Relaxed structures from a DFT study of Si on Zr's site paired with one Zr vacancy in ZrSi2 (Cmcm)

They can include metastable forms and reference structures, such as a clean host or a free molecule. Learned potentials proposed many of the starting structures, and made any amorphous part.

A periodic cell (Si81Zr38), relaxed in r2SCAN:
119
Lattice="-9.2195 -7.4329 -7.3328 -9.2195 -7.4329 7.3328 -9.2195 7.4329 7.3328" pbc="T T T"
Si -11.069 -6.896 -4.431
Zr -9.203 -5.846 -2.763
Si -11.067 -3.708 -2.753
Si -7.382 -3.717 -2.755
Si -14.703 -8.212 -2.746
Zr -12.924 -5.853 -2.746
Si -14.729 -3.725 -2.744
Si -11.052 -6.813 -1.026
Si -14.757 -11.151 -0.927
Zr -16.589 -9.008 -0.915
Zr -12.892 -9.038 -0.926
Si -14.752 -6.67 -0.909
Si -16.588 -3.713 -0.911
Si -12.903 -3.703 -0.924
Si -9.225 -3.695 -0.931
Si -5.529 -3.696 -0.918
Zr -14.76 -1.563 -0.935
Zr -11.068 -1.551 -0.915
Zr -7.367 -1.566 -0.933
Zr -3.673 -1.568 -0.923
Zr -18.455 -13.314 0.945
Si -16.597 -11.159 0.918
Si -14.734 -8.215 0.911
Si -11.013 -8.172 0.882
Zr -16.602 -5.873 0.922
Zr -12.905 -5.861 0.897
Zr -9.232 -5.829 0.916
Si -18.442 -3.731 0.899
Si -14.753 -3.722 0.918
Si -11.072 -3.706 0.891
Si -7.371 -3.711 0.909
Si -16.599 -0.781 0.919
Si -5.508 -0.817 0.924
Si -1.834 -0.75 0.935
Si -12.928 -0.714 0.871
Si -9.207 -0.745 0.886
Si -18.425 -8.134 0.956
Si -14.752 -11.137 2.732
Zr -20.286 -8.98 2.737
Zr -12.892 -8.997 2.74
Si -14.752 -6.669 2.743
Si -11.065 -6.669 2.738
Si -12.905 -3.709 2.736
Si -9.224 -3.706 2.736
Zr -14.757 -1.566 2.749
Zr -11.072 -1.566 2.737
Si -12.917 0.747 2.75
Si -5.517 0.747 2.746
Si -18.445 -11.141 2.757
Zr -16.588 -8.999 2.753
Si -18.579 -6.523 2.829
Si -20.309 -3.816 2.753
Si -16.59 -3.711 2.751
Si -5.537 -3.712 2.75
Zr -18.445 -1.615 2.759
Zr -7.368 -1.573 2.753
Zr -3.669 -1.61 2.755
Si -16.581 0.739 2.758
Si -9.213 0.727 2.759
Si -18.564 -3.884 4.51
Si -14.742 -8.211 4.575
Si -11.052 -8.191 4.571
Si -22.101 -8.106 4.575
Si -18.468 -8.124 4.568
Zr -23.978 -5.872 4.58
Zr -16.598 -5.869 4.587
Zr -12.909 -5.863 4.583
Zr -9.224 -5.858 4.587
Si -22.121 -3.789 4.565
Si -14.748 -3.717 4.572
Si -11.066 -3.717 4.583
Si -7.376 -3.724 4.582
Si -16.675 -0.771 4.629
Si -12.918 -0.782 4.582
Si -9.217 -0.798 4.588
Zr -14.738 1.589 4.574
Zr -11.063 1.568 4.578
Zr -7.36 1.558 4.586
Si -12.918 3.715 4.584
Si -9.209 3.702 4.593
Si -19.493 -1.479 5.278
Si -22 -6.535 6.334
Si -20.324 -3.846 6.293
Si -25.817 -6.669 6.424
Si -14.737 -6.692 6.426
Si -11.06 -6.671 6.416
Si -18.547 -6.603 6.361
Si -16.521 -3.797 6.423
Si -12.898 -3.717 6.427
Si -9.225 -3.711 6.431
Zr -14.759 -1.577 6.416
Zr -11.067 -1.567 6.432
Si -9.209 0.748 6.405
Si -16.595 0.832 6.392
Si -12.916 0.751 6.403
Si -11.061 3.724 6.405
Zr -9.222 5.861 6.407
Si -18.091 -2.062 7.071
Zr -23.964 -5.869 8.238
Si -22.13 -3.714 8.246
Si -16.575 -0.663 8.235
Zr -14.732 1.585 8.245
Zr -11.066 1.563 8.203
Si -12.905 3.713 8.234
Zr -20.289 -5.879 8.269
Zr -16.58 -5.917 8.258
Zr -12.88 -5.881 8.268
Si -14.742 -3.734 8.253
Si -11.062 -3.719 8.27
Si -12.927 -0.698 8.287
Si -18.441 -3.907 8.427
Zr -18.423 -1.588 10.039
Si -20.309 -3.714 10.101
Si -16.558 -3.733 10.098
Si -12.896 -3.711 10.092
Zr -14.764 -1.569 10.085
Si -16.602 0.808 10.087
Si -12.776 0.903 10.151
Si -16.601 -0.758 11.907

A periodic cell (Si81Zr38), relaxed in r2SCAN:
119
Lattice="-9.2195 -7.4329 -7.3328 -9.2195 -7.4329 7.3328 -9.2195 7.4329 7.3328" pbc="T T T"
Si -10.966 -6.644 -4.496
Si -9.014 -5.416 -3.212
Si -14.747 -3.728 -2.751
Si -7.319 -3.666 -2.773
Si -14.753 -8.203 -2.742
Si -11.04 -8.181 -2.73
Zr -12.914 -5.869 -2.743
Si -11.06 -3.758 -2.747
Si -10.938 -6.582 -0.988
Si -14.742 -11.152 -0.906
Zr -16.595 -8.994 -0.916
Zr -12.915 -9.007 -0.919
Si -14.744 -6.65 -0.912
Si -9.228 -3.772 -0.925
Si -16.598 -3.712 -0.92
Si -12.92 -3.717 -0.921
Si -5.526 -3.728 -0.924
Zr -14.756 -1.578 -0.948
Zr -11.066 -1.583 -0.919
Zr -7.386 -1.578 -0.919
Zr -3.682 -1.567 -0.911
Si -16.57 -11.141 0.905
Si -18.445 -8.175 0.912
Si -14.741 -8.178 0.918
Si -11.075 -8.131 0.886
Zr -9.216 -5.857 0.941
Zr -16.588 -5.837 0.924
Zr -12.902 -5.841 0.92
Si -18.451 -3.725 0.93
Si -11.06 -3.717 0.932
Si -7.372 -3.724 0.918
Si -9.233 -0.772 0.916
Si -5.534 -0.777 0.913
Si -1.841 -0.728 0.947
Zr -18.425 -13.278 0.96
Si -14.749 -3.63 0.966
Si -16.455 -0.912 0.999
Si -13.038 -0.897 0.984
Si -18.422 -11.008 2.626
Si -14.739 -11.143 2.746
Zr -16.58 -8.959 2.74
Zr -12.898 -8.991 2.749
Si -5.537 -3.721 2.745
Zr -18.446 -1.606 2.734
Zr -20.288 -8.991 2.751
Si -11.064 -6.652 2.761
Si -18.445 -6.631 2.751
Si -14.739 -6.625 2.751
Si -20.288 -3.723 2.755
Si -9.229 -3.703 2.755
Si -16.546 -3.641 2.755
Si -12.952 -3.638 2.752
Zr -11.074 -1.563 2.757
Zr -7.381 -1.569 2.757
Zr -3.694 -1.587 2.76
Si -16.587 0.623 2.782
Si -12.952 0.663 2.753
Si -9.224 0.77 2.751
Si -5.524 0.753 2.751
Si -14.751 -3.631 4.536
Si -16.485 -0.917 4.546
Si -13.06 -0.908 4.505
Si -22.128 -8.197 4.577
Si -18.442 -8.189 4.583
Si -14.742 -8.175 4.59
Si -11.061 -8.194 4.592
Zr -23.98 -5.877 4.607
Zr -20.298 -5.87 4.593
Zr -9.213 -5.861 4.601
Zr -16.588 -5.838 4.581
Zr -12.905 -5.838 4.588
Si -22.138 -3.733 4.591
Si -18.449 -3.732 4.582
Si -11.059 -3.715 4.581
Si -7.373 -3.722 4.593
Si -9.232 -0.754 4.59
Zr -14.754 1.561 4.595
Zr -11.073 1.57 4.572
Zr -7.374 1.572 4.58
Si -12.91 3.712 4.581
Si -9.228 3.709 4.591
Si -16.767 0.755 6.279
Si -18.44 -6.654 6.419
Si -11.057 -6.658 6.431
Si -14.743 -6.639 6.428
Si -20.286 -3.72 6.416
Si -16.591 -3.719 6.427
Si -12.919 -3.713 6.428
Si -9.224 -3.702 6.412
Zr -18.437 -1.578 6.43
Zr -14.75 -1.587 6.449
Zr -11.079 -1.56 6.41
Si -12.916 0.69 6.372
Si -9.222 0.795 6.415
Si -11.062 3.719 6.421
Zr -9.218 5.867 6.433
Si -25.828 -6.747 6.47
Si -22.123 -6.736 6.462
Si -18.446 -3.726 8.24
Si -11.077 -3.717 8.23
Si -16.597 -0.702 8.225
Zr -14.771 1.555 8.223
Zr -11.083 1.564 8.241
Si -12.918 3.704 8.246
Zr -23.983 -5.88 8.255
Zr -20.287 -5.869 8.266
Zr -16.598 -5.869 8.259
Zr -12.883 -5.872 8.277
Si -22.124 -3.724 8.255
Si -14.749 -3.733 8.26
Si -12.912 -0.759 8.259
Si -20.288 -3.708 10.081
Si -16.607 -3.712 10.081
Si -12.907 -3.714 10.089
Zr -18.448 -1.563 10.07
Zr -14.763 -1.573 10.082
Si -16.597 0.768 10.09
Si -12.925 0.789 10.083
Si -16.607 -0.764 11.914

A periodic cell (Si81Zr38), relaxed in r2SCAN:
119
Lattice="-9.2195 -7.4329 -7.3328 -9.2195 -7.4329 7.3328 -9.2195 7.4329 7.3328" pbc="T T T"
Si -11.11 -6.667 -4.553
Si -9.221 -5.523 -3.746
Si -14.754 -8.167 -2.739
Si -11.058 -8.182 -2.718
Zr -12.944 -5.812 -2.723
Si -14.757 -3.684 -2.726
Si -11.103 -3.518 -2.6
Si -7.34 -3.521 -2.602
Si -9.223 -4.907 -1.606
Si -14.733 -11.118 -0.92
Zr -16.596 -8.972 -0.922
Zr -12.925 -8.989 -0.909
Si -14.752 -6.641 -0.899
Si -11.035 -6.621 -0.942
Si -16.59 -3.682 -0.891
Si -12.88 -3.63 -0.901
Si -5.564 -3.629 -0.901
Zr -14.743 -1.542 -0.89
Zr -3.699 -1.542 -0.89
Zr -9.221 -2.558 -0.498
Zr -18.441 -13.263 0.879
Si -16.564 -11.124 0.891
Si -14.755 -8.176 0.925
Si -11.077 -8.154 0.922
Si -18.441 -8.138 0.908
Zr -16.596 -5.847 0.948
Zr -12.924 -5.837 0.932
Zr -9.222 -5.825 0.932
Si -14.777 -3.697 0.948
Si -12.782 -0.84 0.868
Si -5.66 -0.84 0.869
Si -16.598 -0.748 0.936
Si -1.845 -0.748 0.936
Si -18.441 -3.704 0.951
Si -11.154 -3.731 0.977
Si -7.289 -3.732 0.978
Si -9.221 -0.496 1.028
Si -18.441 -10.927 2.508
Zr -20.288 -8.957 2.724
Zr -16.594 -8.957 2.725
Si -12.925 0.74 2.733
Si -5.518 0.74 2.733
Si -14.764 -11.124 2.764
Zr -12.924 -8.966 2.773
Si -18.441 -6.681 2.796
Si -14.74 -6.701 2.8
Si -11.078 -6.637 2.765
Si -20.296 -3.701 2.776
Si -16.585 -3.701 2.776
Si -12.908 -3.688 2.769
Si -9.221 -3.701 2.784
Si -5.535 -3.688 2.769
Zr -18.441 -1.584 2.759
Zr -14.738 -1.555 2.767
Zr -3.705 -1.555 2.767
Zr -11.041 -1.542 2.769
Zr -7.402 -1.542 2.769
Si -16.552 0.766 2.78
Si -9.221 0.932 2.82
Si -11.08 -8.182 4.593
Zr -23.966 -5.845 4.61
Zr -20.287 -5.846 4.593
Zr -16.595 -5.846 4.593
Zr -12.916 -5.845 4.61
Zr -9.221 -5.85 4.605
Si -22.125 -3.708 4.606
Si -18.441 -3.716 4.614
Si -14.757 -3.709 4.606
Si -11.078 -3.708 4.597
Si -7.365 -3.708 4.597
Si -16.604 -0.749 4.615
Si -12.908 -0.734 4.593
Si -9.221 -0.689 4.597
Zr -14.719 1.621 4.61
Zr -11.089 1.609 4.606
Zr -7.354 1.609 4.606
Si -12.906 3.749 4.607
Si -9.221 3.741 4.596
Si -21.985 -8.294 4.672
Si -18.441 -8.273 4.655
Si -14.897 -8.294 4.673
Si -25.802 -6.653 6.421
Si -22.089 -6.728 6.433
Si -18.441 -6.735 6.407
Si -14.793 -6.728 6.433
Si -11.08 -6.653 6.421
Si -20.29 -3.687 6.429
Si -16.592 -3.687 6.429
Si -12.929 -3.685 6.413
Si -9.221 -3.677 6.386
Zr -18.441 -1.561 6.45
Zr -14.737 -1.556 6.424
Zr -11.066 -1.539 6.411
Si -16.627 0.812 6.391
Si -12.911 0.792 6.434
Si -9.221 0.83 6.428
Si -11.073 3.751 6.442
Zr -9.221 5.885 6.429
Zr -23.97 -5.835 8.248
Zr -12.912 -5.835 8.248
Si -11.098 -3.691 8.223
Zr -20.301 -5.809 8.279
Zr -16.581 -5.808 8.279
Si -22.141 -3.688 8.271
Si -18.441 -3.688 8.255
Si -14.741 -3.688 8.271
Si -16.585 -0.72 8.255
Si -12.907 -0.743 8.258
Zr -14.739 1.597 8.264
Zr -11.066 1.586 8.281
Si -12.886 3.736 8.281
Si -20.301 -3.672 10.098
Si -16.581 -3.672 10.098
Si -12.899 -3.691 10.096
Zr -18.441 -1.538 10.095
Zr -14.739 -1.533 10.106
Si -12.922 0.732 10.133
Si -16.584 0.796 10.097
Si -16.582 -0.749 11.926

A periodic cell (Si81Zr38), relaxed in r2SCAN:
119
Lattice="-9.2195 -7.4329 -7.3328 -9.2195 -7.4329 7.3328 -9.2195 7.4329 7.3328" pbc="T T T"
Si -10.916 -6.501 -4.515
Si -10.994 -3.768 -3.158
Si -7.316 -3.781 -2.851
Si -14.74 -8.18 -2.765
Si -11.032 -8.15 -2.818
Si -14.795 -3.701 -2.794
Zr -12.888 -5.816 -2.739
Si -10.998 -4.437 -0.959
Si -8.783 -3.8 -0.994
Si -14.727 -11.133 -0.925
Zr -16.577 -8.989 -0.932
Zr -12.904 -8.994 -0.938
Si -10.994 -6.806 -0.945
Si -14.762 -6.657 -0.917
Si -16.616 -3.698 -0.912
Si -5.483 -3.71 -0.931
Si -13.197 -3.643 -0.901
Zr -7.348 -1.56 -0.929
Zr -3.675 -1.565 -0.916
Zr -14.775 -1.531 -0.915
Si -9.333 -0.878 0.847
Zr -18.424 -13.281 0.854
Si -16.558 -11.148 0.869
Si -18.418 -8.189 0.897
Si -14.748 -8.199 0.918
Si -11.069 -8.208 0.932
Zr -16.606 -5.856 0.923
Zr -12.919 -5.847 0.924
Zr -9.233 -5.813 0.915
Si -18.445 -3.707 0.928
Si -12.792 -0.862 0.852
Si -5.526 -0.749 0.913
Si -14.803 -3.708 0.959
Si -7.322 -3.697 0.965
Si -16.579 -0.671 0.955
Si -1.848 -0.687 0.953
Si -11.095 -3.639 1.213
Si -18.338 -11.23 2.711
Si -14.697 -11.145 2.716
Zr -20.28 -8.995 2.692
Zr -16.584 -9.011 2.744
Zr -12.904 -8.996 2.743
Si -14.751 -6.648 2.744
Zr -18.426 -1.55 2.729
Zr -7.366 -1.553 2.745
Zr -3.69 -1.566 2.745
Si -12.918 0.715 2.705
Si -9.199 0.716 2.703
Si -5.515 0.792 2.745
Si -18.422 -6.736 2.782
Si -11.072 -6.658 2.758
Si -20.275 -3.71 2.759
Si -16.612 -3.703 2.772
Si -12.963 -3.7 2.795
Si -9.176 -3.688 2.792
Si -5.494 -3.705 2.758
Zr -14.748 -1.551 2.755
Zr -11.061 -1.537 2.8
Si -16.72 0.933 2.814
Si -22.003 -8.311 4.636
Si -18.556 -8.326 4.638
Si -14.743 -8.188 4.575
Si -11.055 -8.209 4.576
Zr -23.956 -5.86 4.588
Zr -20.277 -5.87 4.565
Zr -16.596 -5.865 4.595
Zr -12.917 -5.852 4.589
Zr -9.213 -5.846 4.577
Si -22.11 -3.721 4.58
Si -18.441 -3.717 4.581
Si -14.783 -3.716 4.595
Si -11.069 -3.718 4.601
Si -7.341 -3.717 4.585
Si -12.917 -0.744 4.588
Si -9.198 -0.735 4.588
Si -16.628 -0.646 4.568
Zr -14.718 1.573 4.557
Zr -11.058 1.573 4.561
Zr -7.377 1.588 4.569
Si -12.889 3.717 4.567
Si -9.224 3.723 4.573
Si -16.698 0.91 6.342
Si -22.085 -6.752 6.406
Si -18.471 -6.766 6.409
Si -25.806 -6.657 6.398
Si -14.741 -6.652 6.415
Si -11.069 -6.674 6.4
Si -20.274 -3.711 6.401
Si -16.604 -3.7 6.405
Si -12.92 -3.694 6.418
Si -9.199 -3.689 6.399
Zr -18.43 -1.556 6.414
Zr -14.761 -1.55 6.397
Zr -11.06 -1.555 6.404
Si -12.905 0.789 6.412
Si -9.213 0.797 6.414
Si -11.051 3.729 6.417
Zr -9.212 5.879 6.426
Zr -23.967 -5.86 8.229
Zr -20.276 -5.865 8.249
Zr -16.591 -5.856 8.227
Zr -12.899 -5.854 8.243
Si -22.114 -3.72 8.227
Si -18.439 -3.713 8.224
Si -14.774 -3.715 8.222
Si -11.055 -3.718 8.2
Si -12.917 -0.752 8.23
Si -16.582 -0.685 8.209
Zr -14.74 1.576 8.242
Si -12.894 3.716 8.247
Zr -11.058 1.566 8.259
Si -12.957 -3.69 10.036
Si -20.268 -3.71 10.058
Si -16.607 -3.701 10.053
Zr -18.422 -1.553 10.068
Zr -14.756 -1.55 10.069
Si -12.916 0.711 10.107
Si -16.588 0.789 10.076
Si -16.591 -0.75 11.902

A periodic cell (Si65Zr30), relaxed in r2SCAN:
95
Lattice="-7.3756 0 7.3328 -7.3756 0 -7.3328 0 -14.8658 -7.3328" pbc="T T T"
Zr -7.363 -13.291 -13.737
Si -5.553 -14.195 -11.915
Si -9.222 -14.141 -11.938
Si -7.347 -11.14 -11.918
Zr -11.065 -13.298 -10.08
Zr -7.378 -13.301 -10.088
Si -9.219 -11.159 -10.082
Si -5.592 -11.083 -10.082
Si -7.363 -8.168 -10.094
Si -2.662 -13.353 -9.008
Si -5.462 -14.097 -8.307
Si -11.05 -11.132 -8.263
Si -7.367 -11.149 -8.271
Zr -9.217 -9 -8.291
Zr -5.526 -8.989 -8.253
Si -12.943 -14.115 -8.247
Si -9.224 -14.097 -8.242
Si -3.669 -11.107 -8.179
Si -7.358 -6.721 -8.216
Zr -7.38 -13.28 -6.41
Zr -3.681 -13.284 -6.431
Zr -11.067 -13.245 -6.369
Si -5.523 -11.156 -6.406
Si -1.827 -11.154 -6.401
Si -12.927 -11.13 -6.425
Si -9.17 -11.076 -6.42
Si -10.949 -8.267 -6.371
Si -7.501 -8.322 -6.358
Si -3.698 -8.177 -6.411
Zr -9.219 -5.876 -6.431
Zr -5.528 -5.864 -6.406
Si -7.381 -3.727 -6.418
Si -10.845 -10.789 -4.7
Si -9.261 -14.121 -4.558
Si -5.537 -14.094 -4.592
Si -7.376 -11.104 -4.587
Si -3.689 -11.145 -4.58
Zr -12.904 -8.965 -4.597
Zr -5.536 -9.003 -4.584
Zr -1.839 -8.999 -4.583
Si -7.413 -6.768 -4.587
Si -11.036 -6.721 -4.591
Si -3.684 -6.64 -4.587
Si -9.226 -3.714 -4.602
Si -5.543 -3.711 -4.588
Zr -7.412 -1.577 -4.602
Si -11.373 -12.748 -3.497
Zr -7.375 -13.261 -2.764
Si -9.204 -11.069 -2.783
Si -5.52 -11.148 -2.751
Si -10.951 -8.265 -2.811
Si -7.51 -8.329 -2.822
Si -3.7 -8.175 -2.763
Zr -12.913 -5.857 -2.766
Zr -5.532 -5.864 -2.769
Si -11.069 -3.721 -2.769
Si -7.381 -3.731 -2.766
Zr -9.222 -5.868 -2.749
Zr -1.842 -5.872 -2.741
Si -3.682 -3.736 -2.748
Si -9.225 -0.758 -2.746
Si -5.536 -0.82 -2.744
Si -7.368 -6.725 -0.964
Si -7.348 -11.144 -0.886
Zr -9.222 -9.011 -0.888
Zr -5.53 -8.98 -0.923
Si -11.078 -6.702 -0.947
Si -3.705 -6.699 -0.897
Si -12.909 -3.717 -0.92
Si -9.22 -3.72 -0.931
Si -5.532 -3.716 -0.93
Si -1.84 -3.723 -0.915
Zr -11.059 -1.574 -0.927
Zr -7.398 -1.583 -0.926
Zr -3.706 -1.59 -0.917
Si -1.833 -0.554 0.757
Si -7.369 -8.176 0.916
Zr -9.219 -5.864 0.897
Zr -5.542 -5.858 0.918
Si -11.065 -3.73 0.915
Si -7.376 -3.721 0.907
Si -3.685 -3.722 0.908
Si -12.892 -0.807 0.906
Si -9.22 -0.749 0.919
Si -5.551 -0.738 0.895
Si -7.38 -6.633 2.741
Si -5.531 -3.7 2.737
Zr -11.048 -1.596 2.748
Zr -3.671 -1.556 2.712
Si -9.21 -3.717 2.752
Zr -7.379 -1.566 2.762
Si -7.377 -3.726 4.583
Si -5.521 -0.772 4.566
Si -9.22 -0.609 4.693
Zr -7.351 -1.587 6.405

A periodic cell (Si65Zr30), relaxed in r2SCAN:
95
Lattice="-7.3756 0 7.3328 -7.3756 0 -7.3328 0 -14.8658 -7.3328" pbc="T T T"
Zr -7.368 -13.29 -13.731
Si -5.567 -14.232 -11.925
Si -9.217 -14.115 -11.928
Si -7.377 -11.124 -11.929
Zr -11.064 -13.296 -10.076
Zr -7.333 -13.257 -10.082
Si -9.221 -11.145 -10.071
Si -7.27 -8.279 -10.029
Si -5.589 -10.859 -9.923
Si -2.707 -13.338 -8.982
Si -5.444 -14.117 -8.302
Si -11.05 -11.14 -8.256
Si -12.95 -14.133 -8.243
Si -9.21 -14.088 -8.248
Si -7.353 -11.082 -8.231
Si -3.748 -11.015 -8.209
Zr -9.217 -8.997 -8.248
Si -7.344 -6.749 -8.25
Si -7.247 -8.316 -6.485
Si -3.817 -8.324 -6.49
Zr -11.086 -13.289 -6.389
Zr -7.362 -13.281 -6.425
Zr -3.695 -13.252 -6.414
Si -9.213 -11.153 -6.427
Si -12.928 -11.143 -6.416
Si -5.543 -11.091 -6.418
Si -1.816 -11.141 -6.385
Si -11.05 -8.157 -6.426
Zr -9.224 -5.867 -6.43
Zr -5.532 -5.87 -6.414
Si -7.39 -3.725 -6.429
Si -11.046 -11 -4.73
Si -9.269 -14.108 -4.566
Si -5.541 -14.084 -4.585
Si -7.363 -11.153 -4.57
Si -3.684 -11.134 -4.563
Zr -12.918 -8.964 -4.618
Zr -9.21 -8.981 -4.585
Zr -1.845 -8.978 -4.579
Si -11.05 -6.689 -4.556
Si -7.386 -6.722 -4.622
Si -3.678 -6.724 -4.625
Si -9.229 -3.715 -4.598
Si -5.543 -3.718 -4.597
Zr -7.415 -1.576 -4.601
Zr -5.53 -9.006 -4.55
Si -11.642 -12.754 -3.292
Zr -12.909 -5.86 -2.76
Zr -5.534 -5.864 -2.771
Si -11.063 -3.718 -2.757
Si -7.387 -3.732 -2.763
Si -3.682 -3.733 -2.758
Zr -7.385 -13.291 -2.748
Si -9.176 -11.151 -2.716
Si -5.531 -11.16 -2.742
Si -11.172 -8.265 -2.703
Si -7.383 -8.178 -2.742
Si -3.68 -8.174 -2.743
Zr -9.213 -5.861 -2.744
Zr -1.854 -5.868 -2.743
Si -5.541 -0.856 -2.739
Si -9.218 -0.746 -2.748
Si -7.381 -11.147 -0.908
Zr -9.222 -9.003 -0.919
Zr -5.53 -8.997 -0.914
Si -11.096 -6.742 -0.914
Si -7.374 -6.635 -0.92
Si -3.696 -6.629 -0.922
Si -12.914 -3.711 -0.919
Si -9.223 -3.711 -0.918
Si -5.535 -3.715 -0.922
Si -1.845 -3.714 -0.924
Zr -11.056 -1.568 -0.926
Zr -7.396 -1.584 -0.919
Zr -3.713 -1.593 -0.908
Si -1.845 -0.533 0.764
Si -7.394 -8.171 0.906
Zr -9.216 -5.862 0.903
Zr -5.536 -5.858 0.93
Si -11.062 -3.727 0.915
Si -7.38 -3.72 0.927
Si -3.68 -3.722 0.916
Si -12.903 -0.841 0.898
Si -9.213 -0.742 0.918
Si -5.552 -0.742 0.911
Zr -11.05 -1.59 2.745
Zr -3.669 -1.552 2.72
Si -7.393 -6.698 2.778
Si -9.214 -3.717 2.756
Si -5.533 -3.703 2.754
Zr -7.388 -1.559 2.77
Si -7.39 -3.724 4.584
Si -5.524 -0.773 4.565
Si -9.249 -0.583 4.699
Zr -7.368 -1.58 6.402

A periodic cell (Si65Zr30), relaxed in r2SCAN:
95
Lattice="-7.3756 0 7.3328 -7.3756 0 -7.3328 0 -14.8658 -7.3328" pbc="T T T"
Zr -7.381 -13.295 -13.754
Si -9.229 -14.105 -11.915
Si -5.529 -14.121 -11.904
Si -7.369 -11.138 -11.925
Zr -11.068 -13.304 -10.086
Zr -7.379 -13.282 -10.082
Zr -3.671 -13.257 -10.11
Si -9.228 -11.163 -10.093
Si -5.536 -11.138 -10.103
Si -7.363 -8.174 -10.095
Si -12.912 -14.089 -8.258
Si -1.882 -14.11 -8.262
Si -11.073 -11.143 -8.27
Si -7.354 -11.11 -8.323
Zr -9.214 -9.005 -8.283
Zr -5.53 -8.995 -8.254
Si -9.146 -14.104 -8.196
Si -3.689 -11.147 -8.238
Si -7.362 -6.702 -8.224
Si -6.372 -13.403 -7.521
Zr -11.045 -13.262 -6.408
Zr -3.694 -13.295 -6.415
Si -5.498 -11.156 -6.445
Si -1.85 -11.159 -6.417
Si -12.918 -11.145 -6.421
Si -10.943 -8.294 -6.363
Si -7.486 -8.273 -6.361
Si -3.695 -8.177 -6.415
Zr -9.218 -5.863 -6.422
Zr -5.525 -5.861 -6.41
Si -7.374 -3.718 -6.404
Si -9.309 -10.903 -6.309
Si -7.787 -12.715 -5.776
Si -9.242 -14.194 -4.594
Si -5.588 -14.117 -4.61
Si -3.698 -11.156 -4.586
Si -11.053 -11.074 -4.58
Zr -12.904 -8.99 -4.592
Zr -5.527 -8.986 -4.585
Zr -1.845 -9.003 -4.586
Si -11.025 -6.761 -4.581
Si -7.402 -6.728 -4.585
Si -3.682 -6.638 -4.586
Si -9.218 -3.705 -4.58
Si -5.538 -3.706 -4.572
Zr -7.358 -1.551 -4.553
Si -7.511 -10.813 -4.42
Zr -7.403 -13.247 -2.803
Si -10.929 -8.335 -2.825
Si -7.485 -8.272 -2.808
Si -3.693 -8.173 -2.757
Zr -12.912 -5.865 -2.765
Zr -5.524 -5.867 -2.76
Si -11.068 -3.725 -2.761
Si -7.365 -3.721 -2.751
Si -9.266 -11.065 -2.749
Si -5.514 -11.142 -2.742
Zr -9.22 -5.869 -2.747
Zr -1.844 -5.862 -2.738
Si -3.697 -3.722 -2.742
Si -9.243 -0.743 -2.734
Si -5.522 -0.537 -2.599
Si -11.076 -6.727 -0.963
Si -7.377 -11.132 -0.901
Zr -9.216 -8.997 -0.884
Zr -5.529 -8.985 -0.919
Si -7.362 -6.701 -0.947
Si -3.694 -6.712 -0.884
Si -12.91 -3.721 -0.923
Si -9.224 -3.717 -0.927
Si -5.53 -3.72 -0.913
Si -1.848 -3.713 -0.907
Zr -11.09 -1.586 -0.918
Zr -7.399 -1.589 -0.925
Zr -3.671 -1.581 -0.908
Si -5.545 -0.626 0.818
Si -7.365 -8.172 0.921
Zr -9.222 -5.864 0.9
Zr -5.534 -5.869 0.926
Si -11.074 -3.731 0.912
Si -7.368 -3.734 0.908
Si -3.696 -3.725 0.922
Si -9.231 -0.827 0.902
Si -1.835 -0.771 0.922
Si -12.91 -0.749 0.908
Si -7.381 -6.637 2.746
Si -9.231 -3.713 2.747
Si -5.522 -3.712 2.741
Zr -7.366 -1.593 2.749
Zr -3.695 -1.564 2.732
Zr -11.102 -1.573 2.763
Si -7.373 -3.728 4.58
Si -9.213 -0.804 4.589
Si -5.536 -0.743 4.578
Zr -7.372 -1.571 6.419
